Relaxed point defects in Sr2MgTeO6 (I4/m)

Each is one defect in a periodic cell, named by the atoms that it adds and removes. Nearby atoms may have rearranged, and its site needn't be the most stable one. Unless it was free, the lattice is the bulk crystal's, which may come from another functional.

O in place of one Te atom (Mg6O37Sr12Te5, charge -1, atomic moments summing to 2.6 μB), loosely relaxed in r2SCAN+rVV10:
60
Lattice="8.3426 -2.7809 -3.9801 2.7809 8.3426 -3.9801 8.3426 2.7809 3.9801" pbc="T T T"
O 11.1 5.324 -5.872
Sr 8.363 5.602 -5.921
Sr 13.773 5.542 -5.758
O 10.776 5.232 -4.503
O 9.933 4.082 -4.273
O 9.531 6.943 -4.082
O 9.625 1.214 -3.985
Mg 8.255 2.743 -4.001
Te 5.554 5.594 -3.953
O 4.001 6.712 -4.023
O 15.21 6.74 -3.986
O 12.482 7.047 -3.988
Te 11.1 0.001 -3.935
O 6.7 1.534 -3.947
O 12.313 1.489 -3.948
O 7.105 4.451 -3.938
O 6.669 7.139 -3.909
O 17.848 7.1 -3.919
O 12.737 4.269 -3.779
Sr 11.16 3.001 -2.15
Sr 11.106 8.142 -2.196
O 5.423 0.059 -2.068
O 16.642 5.486 -2.07
Sr 13.78 5.622 -2.055
Sr 8.52 5.657 -2.121
O 11.104 -0.016 -2.031
Sr 5.584 2.785 -1.96
Sr 16.692 2.794 -1.993
O 8.457 2.914 -1.968
Sr 2.83 5.486 -2.017
O 5.49 5.583 -2.041
O 11.092 5.603 -1.967
O 14.052 2.704 -1.899
O 2.78 2.756 -1.885
O 8.428 8.405 -1.922
O 13.961 8.376 -1.891
Sr 8.339 -0.175 -1.809
O 7.15 1.345 -0.121
O 12.387 3.924 -0.089
O 7.214 6.822 -0.091
Mg 11.198 0.048 0.018
Mg 5.473 0.074 -0.005
O 12.778 1.245 -0.008
O 4.282 1.643 0.026
O 9.836 1.592 0.004
Te 8.372 2.815 -0.045
Te 13.912 2.778 0.01
O 6.855 3.964 -0.044
O 9.558 4.307 0.044
Mg 5.652 5.515 0.001
Mg 11.169 5.557 0.043
O 12.773 6.824 0.042
O 9.886 7.17 0.01
Te 8.369 8.348 -0.005
O 1.569 1.266 0.051
O 15.442 1.612 0.145
O 8.302 2.815 1.884
Sr 5.562 2.777 1.987
Sr 11.096 2.787 1.993
Mg 8.317 2.738 3.88

O in place of one Te atom (Mg6O37Sr12Te5, charge -3, atomic moments summing to 0.9 μB), loosely relaxed in r2SCAN+rVV10:
60
Lattice="8.3426 -2.7809 -3.9801 2.7809 8.3426 -3.9801 8.3426 2.7809 3.9801" pbc="T T T"
O 11.108 5.601 -6.166
Sr 8.417 5.504 -6.021
Sr 11.205 3.044 -5.82
Sr 13.525 5.545 -5.733
O 4.094 6.721 -4.059
O 15.2 6.712 -4.126
O 9.747 1.368 -4.025
Mg 8.246 2.77 -3.96
O 12.627 4.12 -4.005
O 9.787 4.269 -4.031
O 10.498 5.514 -3.998
Te 5.611 5.558 -3.982
O 9.534 6.601 -4.012
O 17.82 7.094 -3.981
Mg 8.283 8.358 -3.956
O 7.125 4.417 -3.889
O 12.446 7.199 -3.903
O 12.441 1.405 -3.781
O 6.798 1.453 -3.769
O 6.729 7.102 -3.829
Sr 13.511 5.62 -2.329
O 11.03 -0.133 -2.107
Sr 11.212 3.064 -2.149
O 5.484 5.449 -2.073
O 16.572 5.605 -2.051
Sr 11.175 8.086 -2.076
O 5.553 -0.216 -2.041
Sr 5.577 2.815 -2.006
O 13.971 2.95 -1.88
Sr 16.694 2.894 -1.941
O 2.956 2.954 -1.896
O 8.462 2.964 -1.903
Sr 8.464 5.558 -1.943
O 8.555 8.285 -1.934
O 14.112 8.446 -1.913
Sr 8.392 -0.312 -1.842
O 10.977 5.502 -1.792
O 7.207 1.23 -0.17
O 1.538 1.404 -0.233
O 12.763 1.26 -0.134
O 4.28 1.566 -0.06
O 15.411 1.588 -0.126
O 7.238 6.799 -0.063
O 12.801 6.82 -0.135
Mg 11.146 0.061 -0.037
O 9.957 1.717 -0.036
Te 2.811 2.818 -0.005
Te 8.385 2.764 0.001
Te 13.932 2.772 0.015
O 6.841 3.908 0.026
Mg 5.615 5.536 0.006
Te 8.367 8.34 -0.005
Mg 11.133 5.597 0.115
O 12.435 3.946 0.154
O 9.879 7.214 0.19
O 9.481 4.319 0.267
O 8.261 2.581 1.89
Sr 5.556 2.744 1.98
Sr 11.137 2.744 2.033
Mg 8.33 2.744 3.86

O in place of one Te atom (Mg6O37Sr12Te5, charge -5, atomic moments summing to 0.9 μB), loosely relaxed in r2SCAN+rVV10:
60
Lattice="8.3426 -2.7809 -3.9801 2.7809 8.3426 -3.9801 8.3426 2.7809 3.9801" pbc="T T T"
O 11.158 6.087 -6.335
Sr 11.132 2.805 -5.728
Sr 13.627 5.533 -5.69
Sr 8.657 5.509 -5.615
O 11.146 5.153 -5.306
Mg 8.243 2.726 -3.954
O 9.701 3.908 -3.99
O 12.724 4.124 -3.981
O 7.034 4.419 -4.033
O 15.204 6.755 -3.96
O 9.632 1.114 -3.864
Te 5.534 5.58 -3.922
Te 16.702 5.584 -3.935
O 9.555 6.999 -3.94
O 12.529 7.184 -3.941
Mg 8.264 8.357 -3.939
O 12.387 1.377 -3.815
O 6.646 7.126 -3.784
O 6.838 1.385 -3.698
O 4.022 6.723 -3.735
O 17.84 7.111 -3.745
Sr 11.175 3.159 -2.255
Sr 13.516 5.675 -2.266
Sr 8.697 5.58 -2.231
Sr 11.073 7.949 -2.236
O 5.541 -0.306 -2.112
O 11.169 -0.309 -2.119
Sr 5.561 2.807 -2.018
Sr 16.667 2.873 -1.986
O 5.568 5.332 -2.019
O 16.529 5.397 -2.035
Sr 13.855 -0.066 -1.944
O 2.836 2.995 -1.899
O 13.926 3.114 -1.883
O 8.469 8.542 -1.864
O 13.887 8.568 -1.864
O 8.193 3.092 -1.842
O 11.073 5.488 -1.791
Sr 8.35 -0.03 -1.658
O 1.6 1.258 -0.323
O 12.641 1.364 -0.251
O 15.328 1.517 -0.343
O 9.837 1.677 -0.266
O 4.277 1.543 -0.213
O 7.256 6.818 -0.176
O 7.039 1.424 -0.134
O 12.746 6.841 -0.065
Mg 11.171 0.075 -0.014
Te 2.784 2.722 -0.007
Te 8.341 2.816 0.033
Te 13.914 2.768 -0.013
Mg 5.677 5.526 0.002
Mg 11.13 5.596 0.097
O 9.875 7.227 0.108
O 12.487 4.021 0.24
O 9.542 4.27 0.294
O 6.892 4.014 0.377
O 8.429 2.379 1.885
Sr 11.165 2.72 1.949
Mg 8.339 2.691 3.781

Sr in place of one O atom (Mg6O35Sr13Te6, charge +2), loosely relaxed in r2SCAN+rVV10:
60
Lattice="8.3426 -2.7809 -3.9801 2.7809 8.3426 -3.9801 8.3426 2.7809 3.9801" pbc="T T T"
Sr 11.917 4.572 -6.328
Sr 8.324 5.6 -5.899
Sr 14.385 5.773 -5.736
O 9.933 4.012 -4.212
O 9.529 1.014 -4.002
Mg 8.301 2.803 -3.964
O 12.674 4.392 -3.996
Te 5.55 5.558 -4.033
O 12.26 1.32 -3.939
O 6.774 1.45 -3.929
Te 16.812 5.638 -3.893
Te 11.085 5.718 -3.936
O 15.461 6.976 -3.896
Te 11.009 -0.175 -3.848
O 6.979 4.329 -3.77
O 9.562 6.93 -3.784
O 6.75 7.03 -3.763
O 12.467 7.094 -3.668
O 9.79 -1.691 -3.596
O 18.194 6.997 -3.608
O 5.429 0.013 -2.06
Sr 13.79 0.137 -2.087
O 10.997 5.458 -2.083
O 5.163 5.639 -2.134
Sr 11.069 8.362 -2.076
O 11.04 -0.005 -1.958
Sr 8.268 0.108 -1.955
O 8.515 2.713 -1.993
Sr 5.489 2.769 -2.034
Sr 11.123 2.822 -2.036
O 16.633 5.446 -2.015
Sr 8.339 5.606 -1.987
Sr 13.878 5.575 -2.022
O 13.996 2.742 -1.939
O 14.222 8.316 -1.906
O 2.656 2.487 -1.801
Sr 2.474 4.93 -1.78
O 8.543 8.617 -1.81
O 12.487 9.617 -0.519
O 6.861 4.128 -0.335
O 6.999 1.444 -0.158
O 12.601 1.407 -0.077
Te 8.287 2.846 -0.122
O 12.453 4.06 -0.093
Mg 11.105 5.512 -0.094
Mg 5.512 5.597 -0.073
O 12.628 6.896 -0.111
O 7.142 7.014 -0.115
Mg 5.528 0.047 -0.014
Te 13.877 2.801 -0.003
O 9.535 4.266 -0.036
O 9.805 7.065 0.043
Mg 11.111 0.083 0.085
O 4.158 1.459 0.18
O 15.309 1.519 0.158
O 9.687 1.574 0.162
O 8.012 3.014 1.742
Sr 8.2 5.6 1.839
Sr 11.161 2.729 1.926
Mg 8.187 2.927 3.539

Sr in place of one O atom (Mg6O35Sr13Te6, charge +4), loosely relaxed in r2SCAN+rVV10:
60
Lattice="8.3426 -2.7809 -3.9801 2.7809 8.3426 -3.9801 8.3426 2.7809 3.9801" pbc="T T T"
Mg 10.844 5.321 -7.676
Sr 13.916 5.502 -5.871
O 11.243 5.667 -5.862
Sr 8.295 5.451 -5.808
O 9.887 4.075 -4.129
O 4.231 7.145 -4.09
O 9.587 0.895 -4.046
Mg 8.354 2.806 -3.954
Te 5.525 5.63 -3.982
Te 16.594 5.599 -4.029
O 15.161 6.81 -4.016
O 6.906 6.936 -3.951
Mg 8.373 8.322 -3.968
Mg 13.877 8.281 -4.006
Te 11.336 0.221 -3.9
O 6.933 1.443 -3.868
O 6.878 4.266 -3.885
O 12.541 4.298 -3.902
Te 11.119 5.539 -3.931
O 9.687 6.786 -3.933
O 12.349 6.987 -3.841
O 17.789 7.003 -3.829
O 12.583 1.5 -3.694
Sr 16.392 3.159 -2.261
O 5.7 -0.202 -2.098
O 11.04 -0.087 -2.082
Sr 5.662 2.829 -2.11
Sr 2.747 5.567 -2.053
O 5.365 5.614 -2.086
O 16.51 5.55 -2.083
O 11.005 5.446 -2.006
Sr 8.331 5.584 -2.027
Sr 13.826 5.664 -1.957
Sr 11.097 8.297 -2.011
O 8.391 8.507 -1.95
Sr 14 0.022 -1.92
O 8.577 2.939 -1.893
Sr 11.217 2.916 -1.863
O 14.003 2.926 -1.918
O 13.982 8.349 -1.921
Sr 8.318 0.03 -1.847
O 2.981 2.995 -1.832
O 6.957 1.466 -0.243
O 15.639 1.575 -0.163
O 7.013 6.957 -0.214
O 3.683 1.249 -0.078
O 12.806 1.318 -0.106
Mg 5.578 5.641 -0.061
O 12.48 7.111 -0.098
O 9.763 1.486 0
Te 8.342 2.778 -0.007
Te 14.072 2.785 -0.024
O 7.022 4.155 -0.034
Mg 11.114 5.588 0.039
O 9.675 7.096 0.011
O 12.597 4.05 0.067
O 9.687 4.131 0.46
Sr 11.594 2.392 1.717
O 8.109 2.511 1.89
Sr 9.597 3.942 2.845

Sr in place of one O atom (Mg6O35Sr13Te6, charge +3, atomic moments summing to 0.8 μB), loosely relaxed in r2SCAN+rVV10:
60
Lattice="8.3426 -2.7809 -3.9801 2.7809 8.3426 -3.9801 8.3426 2.7809 3.9801" pbc="T T T"
Sr 11.845 4.672 -6.308
Sr 8.247 5.612 -5.924
O 9.953 4.108 -4.293
O 9.572 1.068 -4.012
O 12.289 1.328 -3.962
O 6.791 1.445 -3.959
Mg 8.304 2.806 -3.969
Mg 13.844 2.805 -4.032
Te 5.533 5.565 -4.011
O 15.447 6.966 -3.95
Te 11.027 -0.156 -3.861
O 12.612 4.405 -3.938
Te 16.801 5.633 -3.899
O 9.604 6.866 -3.911
O 6.804 6.997 -3.889
Te 11.082 5.653 -3.797
O 12.384 7.074 -3.816
O 6.946 4.315 -3.741
O 18.184 6.997 -3.655
O 9.782 -1.657 -3.603
O 5.45 0.037 -2.065
Sr 13.796 0.112 -2.085
O 5.199 5.819 -2.114
Sr 11.091 8.409 -2.064
O 11.065 0.008 -1.971
Sr 8.293 0.127 -1.978
Sr 5.502 2.739 -2.019
Sr 11.142 2.74 -1.951
O 8.545 2.752 -2.006
O 10.961 5.479 -1.981
O 16.639 5.498 -2.011
Sr 13.928 5.56 -1.96
O 13.984 2.715 -1.932
Sr 8.296 5.615 -1.941
O 14.094 8.202 -1.909
O 2.664 2.492 -1.809
Sr 2.534 4.939 -1.832
Sr 6.072 8.501 -1.832
O 8.552 8.532 -1.837
O 12.49 9.644 -0.47
O 6.861 4.119 -0.336
O 7.027 1.423 -0.184
Te 8.295 2.844 -0.13
O 12.463 4.053 -0.099
O 7.108 7.024 -0.079
Mg 5.559 0.04 -0.042
O 12.609 1.391 -0.028
Te 13.888 2.794 0.003
O 9.531 4.261 0.001
Mg 11.099 5.494 -0.004
O 12.589 6.925 0.028
Mg 11.113 0.052 0.061
O 9.71 1.569 0.129
O 9.773 7.047 0.068
O 4.163 1.451 0.162
O 15.323 1.518 0.171
O 8.007 2.959 1.728
Sr 11.166 2.732 1.932
Sr 8.206 5.61 1.857
Mg 8.19 2.949 3.514

Sr in place of one Te atom (Mg6O36Sr13Te5, charge -4), loosely relaxed in r2SCAN+rVV10:
60
Lattice="8.3426 -2.7809 -3.9801 2.7809 8.3426 -3.9801 8.3426 2.7809 3.9801" pbc="T T T"
O 11.314 5.637 -6.222
Sr 11.191 2.945 -5.912
Sr 13.764 5.534 -5.864
Sr 8.479 5.523 -5.848
O 9.821 3.726 -4.148
O 3.994 6.62 -4.148
Mg 8.276 2.707 -3.979
Te 5.571 5.567 -3.997
Sr 11.124 5.563 -3.979
Te 16.676 5.559 -3.961
O 15.136 6.679 -4.041
O 9.308 6.877 -4.016
O 9.515 1.008 -3.897
O 6.687 1.545 -3.874
O 12.94 4.249 -3.942
O 7.112 4.447 -3.916
O 17.773 7.125 -3.87
O 12.268 1.515 -3.842
O 6.562 7.194 -3.822
O 12.427 7.399 -3.809
O 11.115 -0.179 -2.091
O 5.467 -0.054 -2.083
Sr 11.106 2.98 -2.124
O 5.453 5.459 -2.086
O 16.424 5.452 -2.07
Sr 8.484 5.592 -2.094
Sr 13.77 5.604 -2.11
Sr 13.886 -0.035 -1.963
Sr 5.58 2.819 -2.015
Sr 16.658 2.838 -1.951
Sr 11.056 8.181 -2.048
Sr 8.361 -0.196 -1.854
O 14.001 2.837 -1.895
O 2.894 2.963 -1.905
O 8.353 2.961 -1.887
O 8.45 8.448 -1.893
O 14.169 8.455 -1.908
O 10.934 5.489 -1.736
O 1.696 1.228 -0.276
O 7.343 6.713 -0.156
O 12.78 1.24 -0.105
O 7.199 1.268 -0.136
O 4.354 1.673 -0.069
O 9.952 1.775 -0.079
O 12.817 6.782 -0.109
Mg 5.462 0.047 0.004
Mg 11.191 0.076 0.001
O 15.436 1.645 -0.025
Te 2.78 2.774 -0.005
Te 8.344 2.79 0.007
Te 13.905 2.783 0.001
O 12.373 3.921 0.028
Mg 5.662 5.517 -0.002
O 6.769 3.891 0.069
Mg 11.105 5.597 0.114
O 9.911 7.287 0.167
O 9.428 4.336 0.277
O 8.228 2.603 1.907
Sr 11.151 2.727 1.953
Mg 8.362 2.748 3.868

Mg in place of one O atom (Mg7O35Sr12Te6, charge +2), loosely relaxed in r2SCAN+rVV10:
60
Lattice="8.3426 -2.7809 -3.9801 2.7809 8.3426 -3.9801 8.3426 2.7809 3.9801" pbc="T T T"
Sr 11.071 2.683 -5.895
Sr 8.413 5.464 -5.888
O 11.268 5.557 -5.917
O 9.576 1.243 -4.143
O 6.687 1.548 -4.092
O 9.7 6.804 -4.089
O 15.221 6.805 -4.148
O 4.253 6.953 -4.135
O 12.274 1.371 -3.997
Mg 13.821 2.728 -3.993
O 9.879 4.126 -4.018
Te 11.136 5.569 -3.982
Te 16.666 5.586 -4.002
O 17.909 7.029 -4.014
Mg 13.912 8.324 -3.976
Te 11.037 -0.099 -3.913
Mg 8.316 2.799 -3.923
O 12.562 4.314 -3.872
Te 5.577 5.545 -3.929
O 6.922 6.915 -3.906
O 12.365 7.03 -3.921
Mg 19.374 8.274 -3.926
Mg 8.409 8.351 -3.903
O 6.977 4.279 -3.769
O 11.048 5.613 -2.066
O 16.535 5.69 -2.082
Sr 13.835 -0.008 -1.996
O 5.649 0.118 -2.029
O 11.012 0.145 -1.984
O 2.918 2.701 -2.021
Sr 5.489 2.779 -1.975
Sr 11.113 2.774 -2.017
Sr 16.259 3.197 -1.978
O 5.409 5.632 -2.039
Sr 8.349 5.589 -1.991
Sr 13.835 5.649 -2.026
Sr 8.32 0.02 -1.882
O 8.409 2.656 -1.866
O 13.849 2.654 -1.902
O 8.444 8.217 -1.903
O 14.063 8.236 -1.877
Sr 5.604 8.25 -1.921
Sr 11.151 8.317 -1.935
O 6.846 3.975 -0.059
Mg 11.161 5.601 -0.079
Te 8.334 2.795 0.021
Te 13.924 2.78 0.024
O 12.371 3.897 -0.018
O 9.505 4.342 0.009
O 7.019 6.932 -0.031
O 12.609 6.963 -0.035
O 4.264 1.476 0.138
O 15.506 1.676 0.069
O 12.805 1.231 0.168
O 7.19 1.306 0.2
O 9.865 1.657 0.22
O 9.745 7.108 0.162
Mg 9.842 4.275 1.897
Sr 11.572 2.357 2.026
O 8.386 3.064 2.002

Mg in place of one O atom (Mg7O35Sr12Te6, charge +4), loosely relaxed in r2SCAN+rVV10:
60
Lattice="8.3426 -2.7809 -3.9801 2.7809 8.3426 -3.9801 8.3426 2.7809 3.9801" pbc="T T T"
Mg 10.588 5.164 -6.466
Sr 7.861 5.595 -5.877
O 11.779 6.249 -5.319
O 9.902 4.369 -4.687
O 9.827 1.319 -4.016
Mg 8.394 2.837 -3.985
O 6.723 7.039 -3.966
O 12.487 1.424 -3.87
Mg 13.947 2.777 -3.91
O 6.855 4.337 -3.939
Te 5.418 5.644 -3.883
Te 16.591 5.616 -3.878
O 6.985 1.336 -3.83
Te 11.065 5.517 -3.752
O 15.061 6.802 -3.805
O 17.812 7.092 -3.806
O 7.174 -1.453 -3.663
O 12.481 4.288 -3.67
O 9.783 6.892 -3.694
O 3.861 6.973 -3.666
Sr 8.463 0.206 -2.079
O 5.54 -0.135 -2.002
O 11.149 -0.034 -2.027
Sr 5.615 2.793 -1.969
O 8.669 3.045 -2.022
O 16.552 5.536 -1.979
O 5.477 5.644 -1.989
Sr 5.721 8.38 -2.017
Sr 11.297 2.678 -1.854
O 2.941 2.763 -1.878
Sr 2.858 5.214 -1.913
O 11.09 5.567 -1.907
Sr 8.205 5.662 -1.852
O 14.192 2.639 -1.804
Sr 13.965 5.459 -1.757
Sr 10.976 8.403 -1.795
O 8.337 8.487 -1.821
O 13.641 8.488 -1.846
O 7.105 1.435 -0.35
O 9.773 1.454 -0.107
Te 8.408 2.804 -0.13
O 7.028 4.115 -0.131
Mg 5.64 0.06 0.003
Mg 11.194 0.106 -0.017
O 12.726 1.327 -0.007
O 1.645 1.365 -0.049
Te 2.884 2.78 0.043
O 12.644 4.016 -0.012
O 7.025 6.949 0.016
O 4.303 1.531 0.055
Te 14.06 2.697 0.097
Mg 11.145 5.523 0.094
O 12.511 7.006 0.06
O 9.693 7.116 0.104
O 9.716 4.145 0.207
O 8.167 2.576 1.729
Sr 5.602 2.791 1.943
Sr 11.296 2.868 1.92
Sr 8.404 5.702 1.918
Mg 8.611 3.039 3.409

Mg in place of one O atom (Mg7O35Sr12Te6, charge +3, atomic moments summing to 0.7 μB), loosely relaxed in r2SCAN+rVV10:
60
Lattice="8.3426 -2.7809 -3.9801 2.7809 8.3426 -3.9801 8.3426 2.7809 3.9801" pbc="T T T"
Mg 10.528 5.105 -6.362
Sr 7.895 5.662 -5.845
O 11.772 6.213 -5.489
O 9.994 4.408 -4.591
O 9.832 1.328 -4.005
Mg 8.431 2.87 -3.975
O 6.881 4.339 -3.958
Mg 13.957 2.796 -3.912
Te 5.427 5.629 -3.906
Te 16.624 5.619 -3.886
O 6.729 7.034 -3.914
O 6.975 1.355 -3.795
O 12.491 1.416 -3.802
O 15.103 6.813 -3.809
O 9.737 6.923 -3.752
O 17.838 7.101 -3.772
O 7.121 -1.427 -3.661
O 12.576 4.299 -3.697
Te 11.209 5.663 -3.706
O 3.896 6.924 -3.705
Sr 8.44 0.188 -2.053
O 5.481 -0.112 -2.008
O 11.089 -0.097 -2.031
Sr 5.628 2.791 -1.975
O 8.631 3.019 -1.979
O 5.436 5.542 -2.007
O 16.568 5.517 -1.98
Sr 5.717 8.359 -1.988
Sr 11.255 2.733 -1.909
O 3.011 2.823 -1.887
Sr 2.897 5.23 -1.886
O 10.77 5.236 -1.906
Sr 8.252 5.637 -1.913
O 13.708 8.534 -1.862
O 14.224 2.693 -1.81
Sr 14.001 5.462 -1.781
Sr 10.999 8.413 -1.849
O 8.378 8.533 -1.819
O 7.089 1.442 -0.329
O 1.621 1.396 -0.189
O 12.713 1.34 -0.05
O 9.756 1.45 -0.072
Te 8.39 2.804 -0.085
O 7.019 4.12 -0.099
O 12.532 6.976 -0.067
Mg 5.627 0.062 0.015
Mg 11.194 0.104 -0.016
Te 2.879 2.779 0.04
O 12.634 4.037 -0.035
Mg 11.127 5.52 0.049
O 7.073 6.947 -0.045
O 4.285 1.523 0.066
Te 14.038 2.718 0.088
O 9.739 7.139 0.101
O 9.689 4.135 0.317
O 8.133 2.562 1.78
Sr 11.266 2.876 1.928
Sr 8.42 5.695 1.939
Sr 5.584 2.816 1.953
Mg 8.559 3.003 3.493

Mg in place of one Te atom (Mg7O36Sr12Te5, charge -4), loosely relaxed in r2SCAN+rVV10:
60
Lattice="8.3426 -2.7809 -3.9801 2.7809 8.3426 -3.9801 8.3426 2.7809 3.9801" pbc="T T T"
O 11.165 5.578 -6.03
Sr 11.136 3.014 -5.817
Sr 8.562 5.539 -5.795
Sr 13.679 5.548 -5.801
O 4.003 6.669 -4.071
O 9.582 1.105 -3.959
Mg 8.319 2.766 -3.975
O 9.801 4.01 -4.014
O 12.667 4.241 -3.958
Te 5.555 5.57 -3.981
Mg 11.124 5.563 -3.979
O 15.162 6.688 -4.032
O 9.581 6.885 -4
Mg 8.316 8.339 -3.961
O 6.692 1.549 -3.947
O 12.288 1.491 -3.942
O 7.085 4.439 -3.925
O 6.651 7.138 -3.897
O 12.446 7.116 -3.945
O 17.793 7.119 -3.932
Sr 11.124 3.021 -2.169
Sr 8.569 5.578 -2.157
Sr 13.687 5.588 -2.163
O 11.151 -0.08 -2.087
O 5.519 -0.022 -2.07
O 5.472 5.515 -2.071
O 16.594 5.515 -2.064
Sr 11.112 8.112 -2.141
Sr 13.892 -0.026 -1.972
Sr 5.575 2.809 -2.007
Sr 16.682 2.818 -1.988
O 2.816 2.805 -1.926
O 13.948 2.806 -1.908
O 8.316 2.863 -1.892
O 11.084 5.548 -1.929
O 8.432 8.392 -1.908
O 13.999 8.393 -1.914
Sr 8.341 -0.238 -1.81
O 1.652 1.227 -0.091
O 4.341 1.633 -0.051
O 7.254 6.769 -0.08
Mg 11.149 0.018 -0.003
O 12.774 1.237 -0.032
O 7.178 1.292 -0.035
O 15.443 1.649 -0.026
O 9.885 1.678 -0.019
Te 2.785 2.761 -0.011
Te 8.338 2.803 0.013
Te 13.906 2.783 0.001
O 12.367 3.916 0.028
Mg 5.588 5.568 -0.017
Mg 11.127 5.595 0.011
O 12.797 6.788 -0.047
Te 8.35 8.336 0.003
Mg 11.12 11.092 -0.01
O 6.782 3.931 0.052
O 9.472 4.337 0.093
O 9.903 7.238 0.09
O 8.306 2.76 1.928
Sr 11.127 2.746 1.99

Mg in place of one Te atom (Mg7O36Sr12Te5, charge -3, atomic moments summing to 0.8 μB), loosely relaxed in r2SCAN+rVV10:
60
Lattice="8.3426 -2.7809 -3.9801 2.7809 8.3426 -3.9801 8.3426 2.7809 3.9801" pbc="T T T"
O 11.166 5.571 -6.027
Sr 11.138 2.982 -5.87
Sr 13.712 5.533 -5.862
Sr 8.538 5.548 -5.836
O 4.021 6.675 -4.066
O 9.59 1.132 -3.965
Mg 8.315 2.762 -3.971
O 9.812 4.032 -4.009
O 12.649 4.249 -3.966
Te 5.571 5.564 -3.986
Mg 11.123 5.562 -3.979
Te 16.676 5.562 -3.972
O 15.145 6.691 -4.035
O 9.601 6.88 -3.993
O 6.697 1.544 -3.943
O 12.288 1.505 -3.934
O 7.102 4.434 -3.923
O 6.681 7.122 -3.906
O 12.436 7.094 -3.95
O 17.794 7.114 -3.935
O 11.133 -0.079 -2.084
O 5.526 -0.034 -2.069
Sr 11.119 2.998 -2.119
O 5.481 5.524 -2.073
O 16.593 5.531 -2.06
Sr 8.537 5.592 -2.098
Sr 13.71 5.577 -2.12
Sr 11.108 8.144 -2.086
Sr 13.89 -0.017 -1.976
Sr 5.577 2.801 -2.002
Sr 16.682 2.816 -1.987
Sr 8.347 -0.213 -1.861
O 2.819 2.82 -1.924
O 13.942 2.818 -1.91
O 8.334 2.862 -1.895
O 11.083 5.556 -1.932
O 8.422 8.384 -1.906
O 13.998 8.375 -1.918
O 1.643 1.243 -0.093
O 7.225 6.784 -0.073
Mg 5.539 0.008 0.014
Mg 11.154 0.022 -0.007
O 12.77 1.241 -0.036
O 7.179 1.279 -0.044
O 4.331 1.635 -0.044
O 15.439 1.644 -0.029
O 9.876 1.651 -0.012
Te 2.784 2.774 -0.01
Te 8.339 2.791 0.011
Te 13.905 2.783 0.001
O 6.792 3.93 0.045
O 12.371 3.921 0.032
Mg 5.585 5.557 -0.012
Mg 11.127 5.59 0.017
O 12.796 6.794 -0.043
Mg 11.121 11.098 -0.015
O 9.482 4.321 0.094
O 9.885 7.232 0.086
O 8.304 2.745 1.925
Sr 11.127 2.748 1.989

Te in place of one O atom (Mg6O35Sr12Te7, charge +2), loosely relaxed in r2SCAN+rVV10:
60
Lattice="8.3426 -2.7809 -3.9801 2.7809 8.3426 -3.9801 8.3426 2.7809 3.9801" pbc="T T T"
Sr 11.077 2.724 -5.93
Sr 8.405 5.448 -5.855
O 11.231 5.701 -5.932
O 9.902 4.127 -4.114
O 15.15 6.765 -4.072
O 9.664 1.317 -3.959
O 6.735 1.53 -3.98
Mg 13.853 2.771 -4.007
O 12.587 4.373 -3.984
Te 11.128 5.581 -3.987
Te 16.638 5.61 -4.022
O 9.653 6.766 -3.955
O 4.164 6.871 -4.046
Mg 13.894 8.293 -3.965
O 12.33 1.498 -3.917
Mg 8.343 2.825 -3.917
Te 5.551 5.524 -3.911
O 12.314 7.064 -3.875
O 17.827 7.065 -3.891
Mg 19.306 8.215 -3.899
Mg 8.402 8.356 -3.932
Te 11.166 0.045 -3.82
O 6.993 4.297 -3.813
O 6.865 6.936 -3.846
O 5.716 -0.075 -2.061
O 11.067 5.479 -2.057
O 16.535 5.663 -2.082
Sr 8.337 0.024 -1.97
Sr 13.909 0.017 -1.965
Sr 5.533 2.749 -1.987
Sr 11.124 2.815 -1.978
O 2.865 2.904 -2.035
Sr 16.19 3.306 -2.028
O 5.413 5.546 -2.028
Sr 8.337 5.591 -1.982
Sr 13.81 5.637 -2.002
Sr 11.116 8.329 -1.98
O 11.094 0.047 -1.941
O 13.814 2.831 -1.921
O 8.473 2.867 -1.882
O 14.016 8.196 -1.866
Sr 5.6 8.259 -1.944
O 8.431 8.414 -1.929
O 7.036 6.929 -0.164
O 7.192 1.239 -0.117
O 15.494 1.637 -0.098
Mg 11.133 5.593 -0.067
O 12.822 1.207 0.007
Te 8.313 2.736 -0.006
Te 13.947 2.769 -0.002
O 6.854 3.964 -0.008
O 12.62 6.908 -0.034
O 9.742 7.152 0.045
O 4.363 1.608 0.054
O 9.876 1.632 0.091
O 12.414 3.916 0.095
O 9.499 4.317 0.172
Sr 11.701 2.169 1.925
O 8.159 2.606 1.928
Te 9.837 4.18 2.324

Te in place of one O atom (Mg6O35Sr12Te7, charge +4), loosely relaxed in r2SCAN+rVV10:
60
Lattice="8.3426 -2.7809 -3.9801 2.7809 8.3426 -3.9801 8.3426 2.7809 3.9801" pbc="T T T"
Mg 11.045 5.377 -7.787
Sr 11.086 2.779 -5.99
Sr 8.365 5.519 -5.894
Sr 13.899 5.515 -5.918
O 11.273 5.653 -5.89
O 15.372 6.99 -4.282
O 9.716 1.147 -4.134
O 9.804 4.178 -4.134
Te 11.126 5.539 -3.96
O 9.798 6.886 -4.006
O 4.284 6.983 -4.04
Mg 13.907 8.279 -3.988
Te 11.27 0.069 -3.902
O 12.572 1.345 -3.852
O 6.876 1.435 -3.855
Mg 8.34 2.864 -3.933
O 12.44 4.185 -3.907
Te 5.558 5.557 -3.933
O 6.957 6.862 -3.894
O 18.053 6.88 -3.92
Mg 8.385 8.316 -3.935
O 6.87 4.197 -3.824
O 12.476 6.872 -3.815
O 10.875 -0.082 -2.088
Sr 5.58 2.785 -2.073
Sr 16.007 3.554 -2.085
O 16.455 5.817 -2.126
O 5.633 -0.11 -2.045
O 5.417 5.537 -2.04
O 10.982 5.466 -2.02
Sr 8.324 5.642 -2.019
O 8.57 8.33 -1.952
Sr 11.161 8.29 -1.982
Sr 8.278 -0.021 -1.908
Sr 13.999 0.043 -1.93
O 2.925 2.719 -1.882
Sr 11.221 2.849 -1.947
O 13.799 2.821 -1.895
O 8.598 2.928 -1.9
Sr 13.744 5.698 -1.943
O 14.016 8.274 -1.885
O 6.888 7.127 -0.196
O 6.907 1.525 -0.145
O 15.445 1.521 -0.093
Te 8.339 2.717 -0.061
Mg 5.543 5.601 -0.066
Te 8.318 8.418 -0.083
O 9.622 1.339 0.025
O 12.665 1.352 -0.019
Te 13.944 2.777 0.029
O 7.211 4.241 0.042
Mg 11.125 5.6 -0.015
O 12.493 7.04 -0.047
O 4.024 1.337 0.12
O 12.573 4.1 0.072
O 9.565 6.956 0.188
O 9.942 3.892 0.426
O 8.29 2.638 1.943
Sr 11.527 2.377 1.967
Te 9.398 4.336 2.305
